Relaxed structures from a DFT study of Hf(NMe2)4 adsorbed on bare anatase TiO2(101)

They can include metastable forms and reference structures, such as a clean host or a free molecule. Learned potentials proposed many of the starting structures, and made any amorphous part.

A slab (C8H24HfN4O160Ti80), relaxed in r2SCAN+rVV10 with the first 60 atoms held:
277
Lattice="15.2732 0 0 -6.3596 12.6643 0 0 0 37" pbc="T T F"
O 1.022 1.132 5
O 8.659 1.132 5
O -1.777 3.665 5
O 5.859 3.665 5
O 3.06 6.198 5
O 10.697 6.198 5
O 0.261 8.731 5
O 7.897 8.731 5
O -2.538 11.264 5
O 5.098 11.264 5
O 3.832 1.424 5.66
O 11.469 1.424 5.66
O 1.033 3.957 5.66
O 8.669 3.957 5.66
O -1.767 6.49 5.66
O 5.87 6.49 5.66
O 3.071 9.023 5.66
O 10.707 9.023 5.66
O 0.272 11.556 5.66
O 7.908 11.556 5.66
Ti 2.092 2.314 5.878
Ti 9.729 2.314 5.878
Ti -0.707 4.847 5.878
Ti 6.929 4.847 5.878
Ti -3.506 7.38 5.878
Ti 4.13 7.38 5.878
Ti 1.331 9.913 5.878
Ti 8.968 9.913 5.878
Ti -1.468 12.445 5.878
Ti 6.168 12.445 5.878
Ti 0.23 0.257 6.408
Ti 7.866 0.257 6.408
O 6.208 1.238 6.402
O 13.845 1.238 6.402
Ti 5.067 2.79 6.408
Ti 12.704 2.79 6.408
O 3.409 3.77 6.402
O 11.046 3.77 6.402
Ti 2.268 5.323 6.408
Ti 9.905 5.323 6.408
O 0.61 6.303 6.402
O 8.247 6.303 6.402
Ti -0.531 7.856 6.408
Ti 7.105 7.856 6.408
O -2.189 8.836 6.402
O 5.447 8.836 6.402
Ti -3.331 10.389 6.408
Ti 4.306 10.389 6.408
O -4.988 11.369 6.402
O 2.648 11.369 6.402
O 1.455 1.611 7.378
O 9.092 1.611 7.378
O -1.344 4.144 7.378
O 6.293 4.144 7.378
O 3.494 6.676 7.378
O 11.13 6.676 7.378
O 0.694 9.209 7.378
O 8.331 9.209 7.378
O -2.105 11.742 7.378
O 5.532 11.742 7.378
O 4.785 2.473 8.447
O 1.986 5.008 8.447
O 6.82 7.54 8.448
O -3.617 10.075 8.447
O 12.415 2.469 8.465
O 9.624 5.002 8.45
O -0.814 7.542 8.452
O 4.022 10.069 8.454
O 1.218 12.605 8.453
O 8.854 12.606 8.451
Ti 1.111 1.24 9.322
Ti 8.755 1.225 9.304
Ti -1.706 3.747 9.319
Ti 5.964 3.768 9.32
Ti 3.163 6.299 9.319
Ti 10.794 6.303 9.321
Ti 0.358 8.836 9.319
Ti 7.994 8.842 9.321
Ti -2.446 11.376 9.319
Ti 5.184 11.364 9.306
O 2.782 0.269 9.383
O 10.418 0.262 9.391
O -0.02 2.8 9.385
O 7.625 2.794 9.388
O 4.828 5.333 9.382
O 12.46 5.333 9.389
O 2.024 7.861 9.384
O 9.662 7.868 9.38
O -0.78 10.397 9.384
O 6.856 10.399 9.389
O 5.187 0.113 9.931
O 12.824 0.111 9.935
O 2.389 2.648 9.916
O 10.028 2.639 9.934
O -0.406 5.182 9.921
O 7.234 5.174 9.925
O -3.206 7.712 9.921
O 4.432 7.708 9.933
O 1.629 10.242 9.916
O 9.265 10.246 9.925
Ti 4.04 1.67 9.982
Ti 1.235 4.201 9.98
Ti 8.894 4.188 9.991
Ti -1.548 6.719 9.988
Ti 6.092 6.726 9.985
Ti 3.272 9.245 10.013
Ti -4.351 9.258 9.981
Ti 0.471 11.778 10.011
Ti 8.118 11.798 9.992
Ti 11.677 1.651 10.053
O 8.051 0.439 10.844
O 0.401 0.455 10.847
O 5.24 2.988 10.842
O 2.445 5.517 10.844
O 10.079 5.519 10.846
O 7.29 8.046 10.843
O -3.157 10.585 10.844
O 4.472 10.588 10.845
O 12.875 2.984 10.857
O -0.348 8.059 10.853
O 3.76 1.364 11.95
O 0.973 3.884 11.944
O -1.824 6.43 11.948
O 10.643 8.953 11.948
O 11.4 1.345 12.003
O 8.613 3.881 11.959
O 5.816 6.416 11.953
O 2.981 8.953 11.966
O 0.21 11.459 11.964
O 7.843 11.487 11.961
Ti 0.113 0.149 12.815
Ti 7.778 0.135 12.756
O 6.634 1.699 12.847
Ti 12.556 2.632 12.827
Ti 4.98 2.67 12.802
Ti 2.178 5.2 12.797
Ti 9.8 5.206 12.812
Ti -0.621 7.757 12.803
Ti 7.004 7.752 12.806
O 5.872 9.304 12.845
Ti -3.442 10.288 12.797
Ti 4.2 10.281 12.76
O 14.247 1.693 12.877
O 3.823 4.217 12.88
O 11.453 4.223 12.876
O 1.026 6.76 12.888
O 8.656 6.757 12.879
O -1.779 9.296 12.889
O -4.588 11.825 12.878
O 3.055 11.813 12.921
O 1.381 1.543 13.413
O 9.026 1.529 13.442
O -1.409 4.079 13.394
O 6.232 4.067 13.407
Ti -2.54 5.616 13.449
O 3.435 6.591 13.403
O 11.065 6.603 13.405
O 8.267 9.136 13.417
O -2.184 11.678 13.392
O 5.46 11.665 13.448
Ti 3.044 0.581 13.467
Ti 0.232 3.111 13.458
Ti 7.905 3.086 13.48
Ti 5.107 5.628 13.471
Ti 9.932 8.161 13.465
O 0.619 9.129 13.497
Ti -0.543 10.688 13.549
Ti 7.123 10.702 13.482
Ti 2.285 8.13 13.552
Ti 10.671 0.537 13.657
O 4.253 1.847 14.348
O 1.423 4.4 14.341
O -1.369 6.935 14.343
O 3.542 9.431 14.314
O -4.169 9.468 14.345
O 0.646 12.05 14.312
O 11.879 1.886 14.396
O 9.078 4.393 14.357
O 6.262 6.945 14.351
O 8.29 12.017 14.361
O 2.715 0.21 15.415
O -0.095 2.754 15.411
O 7.546 2.753 15.425
O 4.794 5.251 15.416
O 12.422 5.273 15.401
O 9.616 7.802 15.416
O 6.829 10.315 15.427
O 10.386 0.234 15.531
O 2.083 7.785 15.488
O -0.88 10.462 15.489
O 2.19 10.836 16.132
Ti 3.245 9.233 16.236
Ti 0.494 11.723 16.227
Ti 1.186 4.07 16.35
Ti -1.634 6.657 16.326
O 5.604 0.558 16.445
O 13.224 0.583 16.445
Ti 3.97 1.529 16.379
Ti 11.514 1.507 16.443
O 2.813 3.1 16.367
O 10.446 3.116 16.429
Ti 8.792 4.091 16.391
O 7.664 5.649 16.391
O 0.054 5.702 16.407
Ti 6 6.622 16.386
O -2.731 8.243 16.399
O 4.861 8.163 16.436
Ti -4.458 9.196 16.358
O 9.677 10.719 16.387
Ti 7.999 11.714 16.392
Ti 6.927 2.039 16.924
Ti -0.74 2.067 16.915
Ti 4.153 4.546 16.907
Ti 11.785 4.564 16.9
Ti 8.99 7.097 16.916
Ti 6.196 9.614 16.926
Ti -4.304 12.194 16.909
O 0.331 0.407 17.138
O 7.991 0.429 17.101
O 2.425 5.439 17.119
O 10.038 5.461 17.142
Ti 1.317 7.028 17.065
Ti -1.52 9.636 17.081
O 4.485 10.524 17.103
O -3.231 10.56 17.145
O 5.177 2.908 17.157
O 12.83 2.952 17.167
O -0.384 8.028 17.16
O 7.246 7.973 17.16
Ti 3.302 12.073 17.249
O 0.074 10.699 17.725
O 3.143 0.69 17.798
O 0.377 3.23 17.777
O 7.99 3.223 17.808
O 5.207 5.733 17.799
O -2.436 5.796 17.754
O 10.06 8.299 17.782
O 2.309 8.679 17.759
O 7.242 10.815 17.812
O 10.779 0.706 17.917
Hf 0.916 9.387 19.126
N 2.499 11.196 19.117
H -0.822 6.359 19.23
N 1.182 7.052 19.162
H -2.279 7.629 19.185
N -1.462 9.589 19.209
H -1.376 11.715 19.2
H 3.286 7.23 19.422
H 0.862 12.505 19.423
H 4.14 9.911 19.537
H 0.382 5.148 19.643
H 2.649 5.591 19.581
H -3.433 8.898 19.57
H -2.956 11.041 19.588
H 4.547 11.629 19.613
C 0.126 6.21 19.735
C -2.397 8.572 19.713
C -1.879 10.908 19.728
C 2.444 6.646 19.794
C 3.764 10.893 19.831
H 8.785 0.544 19.86
C 1.833 12.284 19.867
H -0.001 6.443 20.8
H -2.251 8.379 20.783
H -1.676 11.019 20.796
H 2.376 6.752 20.879
H 3.61 10.906 20.911
H 1.676 11.986 20.91
H 3.084 8.838 21.248
N 1.023 9.352 21.191
H -1 9.607 21.741
C 2.251 9.058 21.912
C -0.016 9.533 22.186
H 2.116 8.189 22.573
H 2.549 9.9 22.556
H 0.154 10.435 22.795
H -0.036 8.681 22.882
